Relaxed crystal structures

Cu2MnGeSe4 (Pmn21), relaxed in HSE06:
{"group": "Pmn2_1", "cell": {"a": 8.068, "b": 6.878, "c": 6.581}, "sites": [["Cu", "4b", 0.2484, 0.1753, 0], ["Mn", "2a", 0, 0.343, 0.4911], ["Ge", "2a", 0, 0.672, 0.9933], ["Se", "2a", 0, 0.3434, 0.8824], ["Se", "2a", 0, 0.6898, 0.3553], ["Se", "4b", 0.2375, 0.8399, 0.8691]]}

KCu7Mn4Ge4Se16 (P1), relaxed in HSE06:
{"group": "P1", "cell": {"a": 9.685, "b": 10.481, "c": 10.746, "alpha": 54.35, "beta": 60.96, "gamma": 64.18}, "sites": [["K", "1a", 0.9282, 0.0324, 0.1732], ["Cu", "1a", 0.4695, 0.5348, 0.7002], ["Cu", "1a", 0.5067, 0.9424, 0.3181], ["Cu", "1a", 0.0362, 0.4662, 0.7911], ["Cu", "1a", 0.2882, 0.2106, 0.5418], ["Cu", "1a", 0.7888, 0.7134, 0.0366], ["Cu", "1a", 0.7263, 0.2828, 0.4387], ["Cu", "1a", 0.2127, 0.799, 0.952], ["Mn", "1a", 0.4343, 0.0783, 0.922], ["Mn", "1a", 0.9143, 0.5516, 0.4408], ["Mn", "1a", 0.554, 0.4373, 0.071], ["Mn", "1a", 0.0821, 0.909, 0.5896], ["Ge", "1a", 0.8173, 0.1696, 0.8248], ["Ge", "1a", 0.3433, 0.6413, 0.3411], ["Ge", "1a", 0.1671, 0.3433, 0.1569], ["Ge", "1a", 0.6607, 0.8312, 0.6743], ["Se", "1a", 0.1404, 0.7053, 0.2425], ["Se", "1a", 0.8422, 0.0055, 0.4985], ["Se", "1a", 0.6365, 0.1685, 0.0719], ["Se", "1a", 0.1585, 0.2505, 1.008], ["Se", "1a", 0.6215, 0.2796, 0.6962], ["Se", "1a", 0.2574, 0.1249, 0.3874], ["Se", "1a", 0.765, 0.6129, 0.8899], ["Se", "1a", 0.5184, 0.8267, 0.1698], ["Se", "1a", 0.0178, 0.3269, 0.6793], ["Se", "1a", 0.3287, 0.5415, 0.9559], ["Se", "1a", 0.2419, 0.6291, 0.599], ["Se", "1a", 0.6397, 0.7383, 0.5254], ["Se", "1a", 0.8988, 0.4755, 0.256], ["Se", "1a", 0.3978, 0.9784, 0.7659], ["Se", "1a", 0.4868, 0.3814, 0.3616], ["Se", "1a", 0.9688, 0.901, 0.8702]]}

SrCu7Mn4GaGe3Se16 (P1), relaxed in HSE06:
{"group": "P1", "cell": {"a": 9.694, "b": 10.484, "c": 10.708, "alpha": 54.36, "beta": 61.3, "gamma": 64.74}, "sites": [["Sr", "1a", 0.9357, 0.0182, 0.1946], ["Cu", "1a", 0.4698, 0.5365, 0.7014], ["Cu", "1a", 0.5143, 0.9563, 0.3024], ["Cu", "1a", 0.0356, 0.4701, 0.7845], ["Cu", "1a", 0.2882, 0.2135, 0.5389], ["Cu", "1a", 0.7891, 0.7109, 0.0385], ["Cu", "1a", 0.7183, 0.2872, 0.4495], ["Cu", "1a", 0.2098, 0.7956, 0.9512], ["Mn", "1a", 0.4324, 0.0777, 0.9171], ["Mn", "1a", 0.9146, 0.5436, 0.4476], ["Mn", "1a", 0.5527, 0.439, 0.0766], ["Mn", "1a", 0.0789, 0.9095, 0.6002], ["Ga", "1a", 0.8211, 0.1697, 0.8266], ["Ge", "1a", 0.3442, 0.6455, 0.345], ["Ge", "1a", 0.1649, 0.3385, 0.1628], ["Ge", "1a", 0.6586, 0.8281, 0.6767], ["Se", "1a", 0.1427, 0.7037, 0.2431], ["Se", "1a", 0.8362, 0.0103, 0.5062], ["Se", "1a", 0.6612, 0.1701, 0.0827], ["Se", "1a", 0.1537, 0.2491, 1.0085], ["Se", "1a", 0.6147, 0.2792, 0.7084], ["Se", "1a", 0.2578, 0.1208, 0.3894], ["Se", "1a", 0.7665, 0.6127, 0.8893], ["Se", "1a", 0.5205, 0.8306, 0.1664], ["Se", "1a", 0.0253, 0.3261, 0.6771], ["Se", "1a", 0.3296, 0.534, 0.9625], ["Se", "1a", 0.2395, 0.6355, 0.6019], ["Se", "1a", 0.6444, 0.7421, 0.5183], ["Se", "1a", 0.8991, 0.4719, 0.2588], ["Se", "1a", 0.3972, 0.9744, 0.7635], ["Se", "1a", 0.4834, 0.3874, 0.3652], ["Se", "1a", 0.9669, 0.8981, 0.877]]}

SrCu7Mn4AlGe3Se16 (P1), relaxed in HSE06:
{"group": "P1", "cell": {"a": 9.634, "b": 10.45, "c": 10.787, "alpha": 54.39, "beta": 61.31, "gamma": 64.76}, "sites": [["Sr", "1a", 0.9232, 0.0114, 0.2224], ["Cu", "1a", 0.4733, 0.5428, 0.7002], ["Cu", "1a", 0.5129, 0.9548, 0.3063], ["Cu", "1a", 0.0381, 0.4597, 0.7943], ["Cu", "1a", 0.2877, 0.2096, 0.5383], ["Cu", "1a", 0.7874, 0.7095, 0.0423], ["Cu", "1a", 0.7159, 0.2939, 0.4502], ["Cu", "1a", 0.2163, 0.7958, 0.9506], ["Mn", "1a", 0.4237, 0.0762, 0.9251], ["Mn", "1a", 0.9146, 0.5482, 0.4372], ["Mn", "1a", 0.5467, 0.4446, 0.0743], ["Mn", "1a", 0.0956, 0.9058, 0.5988], ["Ge", "1a", 0.8236, 0.1699, 0.8254], ["Ge", "1a", 0.3456, 0.6446, 0.3454], ["Al", "1a", 0.1629, 0.3389, 0.1604], ["Ge", "1a", 0.6617, 0.8295, 0.6807], ["Se", "1a", 0.1444, 0.7078, 0.2404], ["Se", "1a", 0.8388, 0.0117, 0.5218], ["Se", "1a", 0.6674, 0.1691, 0.0763], ["Se", "1a", 0.1481, 0.239, 1.0164], ["Se", "1a", 0.6147, 0.2796, 0.7121], ["Se", "1a", 0.2602, 0.1229, 0.3856], ["Se", "1a", 0.7686, 0.611, 0.8917], ["Se", "1a", 0.5201, 0.8321, 0.1678], ["Se", "1a", 0.0222, 0.3307, 0.6715], ["Se", "1a", 0.3282, 0.5366, 0.9595], ["Se", "1a", 0.2438, 0.6271, 0.6039], ["Se", "1a", 0.6516, 0.7494, 0.5147], ["Se", "1a", 0.8983, 0.4764, 0.2572], ["Se", "1a", 0.3995, 0.9784, 0.7632], ["Se", "1a", 0.4834, 0.3853, 0.3652], ["Se", "1a", 0.9676, 0.8995, 0.8785]]}

PbCu7Mn4AlGe3Se16 (P1), relaxed in r2SCAN:
{"group": "P1", "cell": {"a": 9.602, "b": 10.406, "c": 10.651, "alpha": 54.44, "beta": 61.34, "gamma": 64.37}, "sites": [["Pb", "1a", 0.9419, 0.0263, 0.2072], ["Cu", "1a", 0.47, 0.544, 0.7001], ["Cu", "1a", 0.5135, 0.9554, 0.3022], ["Cu", "1a", 0.0376, 0.464, 0.7897], ["Cu", "1a", 0.2874, 0.2098, 0.541], ["Cu", "1a", 0.7901, 0.7104, 0.04], ["Cu", "1a", 0.7145, 0.2934, 0.4511], ["Cu", "1a", 0.2152, 0.7968, 0.9497], ["Mn", "1a", 0.4291, 0.075, 0.9213], ["Mn", "1a", 0.9101, 0.5563, 0.4356], ["Mn", "1a", 0.5548, 0.4422, 0.0727], ["Mn", "1a", 0.0941, 0.9058, 0.5973], ["Ge", "1a", 0.8246, 0.1692, 0.8269], ["Ge", "1a", 0.346, 0.6442, 0.3442], ["Al", "1a", 0.1636, 0.3406, 0.1641], ["Ge", "1a", 0.6605, 0.8282, 0.6766], ["Se", "1a", 0.1402, 0.711, 0.2387], ["Se", "1a", 0.8395, 0.0144, 0.5151], ["Se", "1a", 0.6651, 0.166, 0.0838], ["Se", "1a", 0.1563, 0.247, 1.0076], ["Se", "1a", 0.6112, 0.2808, 0.7125], ["Se", "1a", 0.2601, 0.1188, 0.3908], ["Se", "1a", 0.7719, 0.6094, 0.893], ["Se", "1a", 0.5225, 0.8325, 0.1647], ["Se", "1a", 0.0231, 0.3345, 0.6683], ["Se", "1a", 0.3317, 0.536, 0.9617], ["Se", "1a", 0.241, 0.6269, 0.6076], ["Se", "1a", 0.6408, 0.7444, 0.5156], ["Se", "1a", 0.8942, 0.4768, 0.2599], ["Se", "1a", 0.3949, 0.9797, 0.7646], ["Se", "1a", 0.484, 0.3802, 0.3664], ["Se", "1a", 0.9706, 0.8943, 0.8783]]}

LiSrCu7Mn3Ge4Se16 (P1), relaxed in r2SCAN:
{"group": "P1", "cell": {"a": 9.563, "b": 10.391, "c": 10.632, "alpha": 54.6, "beta": 61.48, "gamma": 64.86}, "sites": [["Sr", "1a", 0.9245, 0.0039, 0.2125], ["Cu", "1a", 0.4729, 0.5407, 0.6941], ["Cu", "1a", 0.5101, 0.9604, 0.301], ["Cu", "1a", 0.0411, 0.462, 0.7905], ["Cu", "1a", 0.2891, 0.2096, 0.538], ["Cu", "1a", 0.7869, 0.7112, 0.0419], ["Cu", "1a", 0.7205, 0.2825, 0.4496], ["Cu", "1a", 0.2142, 0.7972, 0.9541], ["Mn", "1a", 0.4271, 0.0763, 0.9221], ["Mn", "1a", 0.9077, 0.5493, 0.4422], ["Mn", "1a", 0.5493, 0.4512, 0.0718], ["Li", "1a", 0.0861, 0.9004, 0.6115], ["Ge", "1a", 0.8222, 0.168, 0.8301], ["Ge", "1a", 0.3451, 0.639, 0.3519], ["Ge", "1a", 0.1667, 0.3375, 0.1642], ["Ge", "1a", 0.6643, 0.8344, 0.6739], ["Se", "1a", 0.1445, 0.6943, 0.2451], ["Se", "1a", 0.8476, 0.0087, 0.5126], ["Se", "1a", 0.6547, 0.1787, 0.0793], ["Se", "1a", 0.1479, 0.2415, 1.0149], ["Se", "1a", 0.6143, 0.2795, 0.7082], ["Se", "1a", 0.257, 0.1192, 0.3919], ["Se", "1a", 0.7721, 0.611, 0.8907], ["Se", "1a", 0.52, 0.8318, 0.1662], ["Se", "1a", 0.024, 0.3317, 0.6714], ["Se", "1a", 0.3298, 0.5418, 0.953], ["Se", "1a", 0.2415, 0.6274, 0.6073], ["Se", "1a", 0.6427, 0.7484, 0.512], ["Se", "1a", 0.8934, 0.4738, 0.2585], ["Se", "1a", 0.3938, 0.9797, 0.7638], ["Se", "1a", 0.4875, 0.3801, 0.365], ["Se", "1a", 0.9636, 0.8969, 0.8923]]}

CaCu7Mn4AlGe3Se16 (P1), relaxed in HSE06:
{"group": "P1", "cell": {"a": 9.612, "b": 10.445, "c": 10.743, "alpha": 54.27, "beta": 61.6, "gamma": 64.58}, "sites": [["Ca", "1a", 0.9389, 0.0223, 0.2188], ["Cu", "1a", 0.4712, 0.5432, 0.7037], ["Cu", "1a", 0.5191, 0.9583, 0.3001], ["Cu", "1a", 0.0373, 0.4613, 0.7912], ["Cu", "1a", 0.2877, 0.2091, 0.5378], ["Cu", "1a", 0.7878, 0.7091, 0.042], ["Cu", "1a", 0.7125, 0.2952, 0.4554], ["Cu", "1a", 0.2156, 0.7931, 0.9537], ["Mn", "1a", 0.4226, 0.074, 0.9255], ["Mn", "1a", 0.9137, 0.5548, 0.4342], ["Mn", "1a", 0.5533, 0.4387, 0.0763], ["Mn", "1a", 0.0915, 0.9087, 0.5953], ["Ge", "1a", 0.8273, 0.167, 0.8281], ["Ge", "1a", 0.3429, 0.6486, 0.345], ["Al", "1a", 0.1621, 0.3375, 0.1633], ["Ge", "1a", 0.66, 0.8284, 0.6786], ["Se", "1a", 0.1349, 0.7253, 0.2389], ["Se", "1a", 0.835, 0.0141, 0.5139], ["Se", "1a", 0.6898, 0.159, 0.0843], ["Se", "1a", 0.1474, 0.2401, 0.016], ["Se", "1a", 0.6129, 0.2767, 0.7198], ["Se", "1a", 0.2627, 0.1195, 0.3859], ["Se", "1a", 0.7695, 0.6113, 0.8906], ["Se", "1a", 0.521, 0.832, 0.1678], ["Se", "1a", 0.0226, 0.3311, 0.6694], ["Se", "1a", 0.3298, 0.532, 0.9656], ["Se", "1a", 0.2418, 0.6282, 0.6049], ["Se", "1a", 0.6464, 0.7456, 0.5179], ["Se", "1a", 0.8971, 0.4751, 0.2599], ["Se", "1a", 0.3983, 0.9766, 0.7637], ["Se", "1a", 0.4792, 0.3882, 0.3666], ["Se", "1a", 0.9693, 0.8973, 0.876]]}

Cu7Mn4InGe4Se16 (P1), relaxed in HSE06:
{"group": "P1", "cell": {"a": 9.675, "b": 10.547, "c": 10.758, "alpha": 53.79, "beta": 61.38, "gamma": 63.83}, "sites": [["In", "1a", 0.9598, 0.0293, 0.2066], ["Cu", "1a", 0.462, 0.5375, 0.7167], ["Cu", "1a", 0.526, 0.9612, 0.2968], ["Cu", "1a", 0.0312, 0.4652, 0.7837], ["Cu", "1a", 0.2898, 0.2091, 0.5382], ["Cu", "1a", 0.7855, 0.7172, 0.0376], ["Cu", "1a", 0.7091, 0.2934, 0.4618], ["Cu", "1a", 0.2151, 0.794, 0.9506], ["Mn", "1a", 0.4289, 0.0674, 0.9229], ["Mn", "1a", 0.904, 0.5694, 0.429], ["Mn", "1a", 0.5705, 0.4311, 0.0837], ["Mn", "1a", 0.0872, 0.9091, 0.59], ["Ge", "1a", 0.8363, 0.1634, 0.8281], ["Ge", "1a", 0.3408, 0.653, 0.3495], ["Ge", "1a", 0.159, 0.3374, 0.1699], ["Ge", "1a", 0.6567, 0.826, 0.6731], ["Se", "1a", 0.1127, 0.7487, 0.2309], ["Se", "1a", 0.8355, 0.0176, 0.4907], ["Se", "1a", 0.7155, 0.1456, 0.0964], ["Se", "1a", 0.1448, 0.2323, 0.0067], ["Se", "1a", 0.6138, 0.2718, 0.7293], ["Se", "1a", 0.2668, 0.1092, 0.3968], ["Se", "1a", 0.7715, 0.6171, 0.8866], ["Se", "1a", 0.5248, 0.8423, 0.1629], ["Se", "1a", 0.0217, 0.3362, 0.6609], ["Se", "1a", 0.3437, 0.5281, 0.977], ["Se", "1a", 0.2318, 0.6284, 0.622], ["Se", "1a", 0.6324, 0.7387, 0.526], ["Se", "1a", 0.8831, 0.4824, 0.2661], ["Se", "1a", 0.3993, 0.9758, 0.7634], ["Se", "1a", 0.48, 0.3832, 0.3691], ["Se", "1a", 0.9731, 0.897, 0.8674]]}

SrCu7Mn4Ge4PSe15 (P1), relaxed in r2SCAN:
{"group": "P1", "cell": {"a": 9.585, "b": 10.374, "c": 10.666, "alpha": 54.5, "beta": 61.14, "gamma": 64.38}, "sites": [["Sr", "1a", 0.9246, 0.0185, 0.212], ["Cu", "1a", 0.4695, 0.5456, 0.6966], ["Cu", "1a", 0.5099, 0.953, 0.3046], ["Cu", "1a", 0.0462, 0.4404, 0.8129], ["Cu", "1a", 0.2871, 0.2093, 0.5413], ["Cu", "1a", 0.7899, 0.707, 0.0381], ["Cu", "1a", 0.7177, 0.291, 0.4465], ["Cu", "1a", 0.2122, 0.7969, 0.9518], ["Mn", "1a", 0.416, 0.0851, 0.9253], ["Mn", "1a", 0.9113, 0.5507, 0.4376], ["Mn", "1a", 0.5525, 0.4425, 0.0718], ["Mn", "1a", 0.0958, 0.9027, 0.5968], ["Ge", "1a", 0.8224, 0.1707, 0.8215], ["Ge", "1a", 0.3459, 0.6444, 0.3431], ["Ge", "1a", 0.1632, 0.3317, 0.1494], ["Ge", "1a", 0.6585, 0.8284, 0.6815], ["Se", "1a", 0.1404, 0.7047, 0.2407], ["Se", "1a", 0.8401, 0.01, 0.5203], ["Se", "1a", 0.658, 0.1687, 0.0769], ["P", "1a", 0.1498, 0.2371, 1.0131], ["Se", "1a", 0.611, 0.2838, 0.7058], ["Se", "1a", 0.2595, 0.122, 0.3884], ["Se", "1a", 0.7742, 0.6041, 0.8917], ["Se", "1a", 0.5234, 0.8326, 0.1614], ["Se", "1a", 0.0224, 0.3339, 0.6704], ["Se", "1a", 0.3305, 0.5385, 0.9574], ["Se", "1a", 0.24, 0.623, 0.6083], ["Se", "1a", 0.6438, 0.7475, 0.5128], ["Se", "1a", 0.8965, 0.4755, 0.2562], ["Se", "1a", 0.3912, 0.9811, 0.7665], ["Se", "1a", 0.4853, 0.3797, 0.364], ["Se", "1a", 0.9694, 0.8943, 0.8773]]}

YbCu7Mn4AlGe3Se16 (P1), relaxed in HSE06:
{"group": "P1", "cell": {"a": 9.632, "b": 10.438, "c": 10.732, "alpha": 54.46, "beta": 61.5, "gamma": 64.44}, "sites": [["Yb", "1a", 0.9397, 0.0237, 0.2179], ["Cu", "1a", 0.4716, 0.5431, 0.7034], ["Cu", "1a", 0.5185, 0.9582, 0.3], ["Cu", "1a", 0.0367, 0.462, 0.7904], ["Cu", "1a", 0.2875, 0.2088, 0.5378], ["Cu", "1a", 0.788, 0.7096, 0.0412], ["Cu", "1a", 0.7128, 0.2952, 0.4547], ["Cu", "1a", 0.2157, 0.7935, 0.9543], ["Mn", "1a", 0.4238, 0.074, 0.9251], ["Mn", "1a", 0.9128, 0.5554, 0.4342], ["Mn", "1a", 0.5532, 0.4389, 0.0758], ["Mn", "1a", 0.0925, 0.9081, 0.5952], ["Ge", "1a", 0.8277, 0.167, 0.8278], ["Ge", "1a", 0.3435, 0.648, 0.3451], ["Al", "1a", 0.162, 0.3384, 0.1631], ["Ge", "1a", 0.6594, 0.8283, 0.6788], ["Se", "1a", 0.1354, 0.7232, 0.2404], ["Se", "1a", 0.8349, 0.0125, 0.5165], ["Se", "1a", 0.6886, 0.1586, 0.0848], ["Se", "1a", 0.1485, 0.242, 0.0139], ["Se", "1a", 0.6136, 0.2761, 0.7199], ["Se", "1a", 0.2616, 0.1198, 0.3857], ["Se", "1a", 0.7687, 0.6113, 0.8907], ["Se", "1a", 0.5202, 0.8317, 0.1678], ["Se", "1a", 0.0218, 0.3316, 0.6688], ["Se", "1a", 0.3298, 0.532, 0.9657], ["Se", "1a", 0.2425, 0.6274, 0.6053], ["Se", "1a", 0.6451, 0.746, 0.5177], ["Se", "1a", 0.896, 0.4758, 0.2594], ["Se", "1a", 0.3973, 0.9772, 0.764], ["Se", "1a", 0.4796, 0.3871, 0.3667], ["Se", "1a", 0.9696, 0.897, 0.8762]]}
